Relaxed surfaces of BaTl2SiS4 (P21/c)

Miller indices refer to the conventional cell with roughly a = 10.6 Å, b = 9.2 Å, c = 8.9 Å, beta = 91.0°. A slab's termination, or an adsorbate's site, needn't be the most stable one. Unless it was free, the lattice is the bulk crystal's, which may come from another functional.

A (100) slab (8 Ba, 32 S, 8 Si and 16 Tl atoms), relaxed in r2SCAN+rVV10 with the first 40 atoms held:
64
Lattice="9.032 0 0 0 9.0349 0 0 0 35.7701" pbc="T T F"
S 0.424 2.974 11.601
S 4.092 7.492 11.601
Ba 6.548 3.94 12.208
Ba 7 8.458 12.208
Ba 2.032 0.577 12.922
Ba 2.484 5.095 12.922
S 4.94 1.543 13.529
S 8.608 6.061 13.529
S 8.479 0.189 14.928
S 5.069 4.706 14.928
S 2.17 2.858 15.108
S 2.346 7.375 15.108
Si 4.315 2.741 15.191
Si 0.201 7.258 15.191
Tl 8.121 3.716 15.781
Tl 5.427 8.233 15.781
S 4.884 1.85 17.014
S 8.664 6.368 17.014
Tl 1.677 0.756 17.23
Tl 2.839 5.273 17.23
Tl 6.193 4.352 18.54
Tl 7.355 8.869 18.54
S 0.368 3.257 18.756
S 4.148 7.775 18.756
Tl 3.605 1.392 19.989
Tl 0.911 5.909 19.989
Si 8.831 2.367 20.579
Si 4.717 6.884 20.579
S 6.686 2.25 20.662
S 6.862 6.767 20.662
S 0.553 0.402 20.842
S 3.963 4.919 20.842
S 0.424 3.564 22.241
S 4.092 8.082 22.241
Ba 7 0.013 22.848
Ba 6.548 4.53 22.848
Ba 2.032 1.168 23.562
Ba 2.484 5.685 23.562
S 4.94 2.133 24.169
S 8.608 6.651 24.169
Tl 6.413 3.769 7.957
Tl 7.135 8.287 7.957
S 0.361 2.63 8.093
S 4.155 7.148 8.093
Tl 3.332 0.622 9.27
Tl 1.184 5.139 9.27
Si 8.84 1.78 9.918
Si 4.708 6.297 9.918
S 6.682 1.63 9.99
S 6.866 6.148 9.99
S 3.996 4.315 10.225
S 0.52 8.833 10.225
S 8.512 0.793 25.545
S 5.036 5.31 25.545
S 2.166 3.477 25.78
S 2.35 7.995 25.78
Si 4.324 3.328 25.852
Si 0.192 7.845 25.852
Tl 7.848 4.486 26.5
Tl 5.7 9.003 26.5
S 4.877 2.477 27.677
S 8.671 6.995 27.677
Tl 1.897 1.338 27.814
Tl 2.619 5.856 27.814
